Relaxed crystal structures

TaSi4N7 (F-43m), relaxed in r2SCAN:
{"group": "F-43m", "cell": {"a": 8.157}, "sites": [["Ta", "4d", 0.75, 0.75, 0.75], ["Si", "16e", 0.1299, 0.1299, 0.1299], ["N", "4a", 0, 0, 0], ["N", "24g", 0.0057, 0.25, 0.25]]}

Si4N5 (C2/m), relaxed in r2SCAN:
{"group": "C2/m", "cell": {"a": 19.462, "b": 2.905, "c": 7.599, "beta": 110.66}, "sites": [["Si", "4i", 0.0087, 0, 0.3593], ["Si", "4i", 0.6524, 0, 0.445], ["Si", "4i", 0.2212, 0, 0.1974], ["Si", "4i", 0.6325, 0, 0.8378], ["N", "4i", 0.5568, 0, 0.3476], ["N", "4i", 0.1816, 0, 0.3685], ["N", "4i", 0.6937, 0, 0.0663], ["N", "4i", 0.0801, 0, 0.8064], ["N", "4i", 0.684, 0, 0.6904]]}

PaSi4N7 (F-43m), relaxed in r2SCAN:
{"group": "F-43m", "cell": {"a": 8.44}, "sites": [["Pa", "4d", 0.75, 0.75, 0.75], ["Si", "16e", 0.1321, 0.1321, 0.1321], ["N", "4a", 0, 0, 0], ["N", "24g", 0.0159, 0.25, 0.25]]}

BiSi4N7 (F-43m), relaxed in r2SCAN:
{"group": "F-43m", "cell": {"a": 8.305}, "sites": [["Bi", "4d", 0.75, 0.75, 0.75], ["Si", "16e", 0.1302, 0.1302, 0.1302], ["N", "4a", 0, 0, 0], ["N", "24g", 0.0124, 0.25, 0.25]]}

TiSi5N8 (Pm), relaxed in r2SCAN:
{"group": "Pm", "cell": {"a": 7.826, "b": 2.946, "c": 7.69, "beta": 120.26}, "sites": [["Ti", "1a", 0.1754, 0, 0.7694], ["Si", "1a", 0.2306, 0, 0.4032], ["Si", "1a", 0.5994, 0, 0.8272], ["Si", "1b", 0.8269, 0.5, 0.236], ["Si", "1b", 0.761, 0.5, 0.5932], ["Si", "1b", 0.4145, 0.5, 0.1874], ["N", "1a", 0.3472, 0, 0.0524], ["N", "1a", 0.9719, 0, 0.3071], ["N", "1a", 0.6974, 0, 0.6688], ["N", "1a", 0.3472, 0, 0.6627], ["N", "1b", 0.6756, 0.5, 0.9725], ["N", "1b", 0.0116, 0.5, 0.6959], ["N", "1b", 0.2945, 0.5, 0.3267], ["N", "1b", 0.6706, 0.5, 0.337]]}

GeSi2N4 (Pm), relaxed in r2SCAN:
{"group": "Pm", "cell": {"a": 7.756, "b": 2.964, "c": 7.745, "beta": 119.8}, "sites": [["Ge", "1a", 0.174, 0, 0.766], ["Si", "1a", 0.2314, 0, 0.4094], ["Si", "1a", 0.5992, 0, 0.8283], ["Si", "1b", 0.8304, 0.5, 0.2338], ["Si", "1b", 0.7683, 0.5, 0.5969], ["Ge", "1b", 0.4127, 0.5, 0.1828], ["N", "1a", 0.3381, 0, 0.0326], ["N", "1a", 0.9722, 0, 0.3019], ["N", "1a", 0.701, 0, 0.6707], ["N", "1a", 0.3434, 0, 0.6664], ["N", "1b", 0.6753, 0.5, 0.9725], ["N", "1b", 0.0215, 0.5, 0.7003], ["N", "1b", 0.2962, 0.5, 0.339], ["N", "1b", 0.682, 0.5, 0.344]]}

GeSi5N8 (Pm), relaxed in r2SCAN:
{"group": "Pm", "cell": {"a": 7.686, "b": 2.934, "c": 7.661, "beta": 119.81}, "sites": [["Ge", "1a", 0.174, 0, 0.769], ["Si", "1a", 0.2301, 0, 0.4023], ["Si", "1a", 0.596, 0, 0.8238], ["Si", "1b", 0.8252, 0.5, 0.23], ["Si", "1b", 0.7623, 0.5, 0.5896], ["Si", "1b", 0.4103, 0.5, 0.1797], ["N", "1a", 0.3409, 0, 0.0422], ["N", "1a", 0.9693, 0, 0.2987], ["N", "1a", 0.6961, 0, 0.6645], ["N", "1a", 0.3396, 0, 0.6618], ["N", "1b", 0.6717, 0.5, 0.968], ["N", "1b", 0.0179, 0.5, 0.6975], ["N", "1b", 0.2972, 0.5, 0.3275], ["N", "1b", 0.6679, 0.5, 0.3328]]}

GeSi5N8 (Cc), relaxed in r2SCAN:
{"group": "Cc", "cell": {"a": 7.814, "b": 13.553, "c": 5.675, "beta": 90.66}, "sites": [["Ge", "4a", 0.1739, 0.7445, 0.6558], ["Si", "4a", 0.2985, 0.2142, 0.6588], ["Si", "4a", 0.5281, 0.0387, 0.6615], ["Si", "4a", 0.2116, 0.959, 0.4472], ["Si", "4a", 0.9603, 0.1255, 0.4535], ["Si", "4a", 0.8321, 0.917, 0.4541], ["N", "4a", 0.6332, 0.9762, 0.4354], ["N", "4a", 0.7217, 0.3319, 0.4215], ["N", "4a", 0.6467, 0.6937, 0.442], ["N", "4a", 0.3176, -0.0013, 0.6983], ["N", "4a", 0.8444, 0.1525, 0.6997], ["N", "4a", 0.8479, 0.8396, 0.6977], ["N", "4a", 0.4937, 0.1619, 0.5955], ["N", "4a", 0.0013, 0, 0.4523]]}

GeSi5N8 (P-1), relaxed in r2SCAN:
{"group": "P-1", "cell": {"a": 7.681, "b": 5.868, "c": 7.665, "alpha": 90, "beta": 119.87, "gamma": 89.98}, "sites": [["Ge", "2i", 0.1738, 0.1251, 0.7672], ["Si", "2i", 0.1748, 0.6246, 0.7708], ["Si", "2i", 0.2342, 0.1275, 0.4039], ["Si", "2i", 0.2332, 0.6227, 0.4086], ["Si", "2i", 0.5966, 0.1268, 0.8223], ["Si", "2i", 0.5902, 0.6233, 0.8224], ["N", "2i", 0.3364, 0.1247, 0.0417], ["N", "2i", 0.3316, 0.6252, 0.0319], ["N", "2i", 0.9761, 0.1365, 0.3027], ["N", "2i", 0.975, 0.6137, 0.2996], ["N", "2i", 0.7054, 0.1267, 0.6709], ["N", "2i", 0.6945, 0.6231, 0.6669], ["N", "2i", 0.341, 0.1268, 0.6613], ["N", "2i", 0.3312, 0.6237, 0.6676]]}
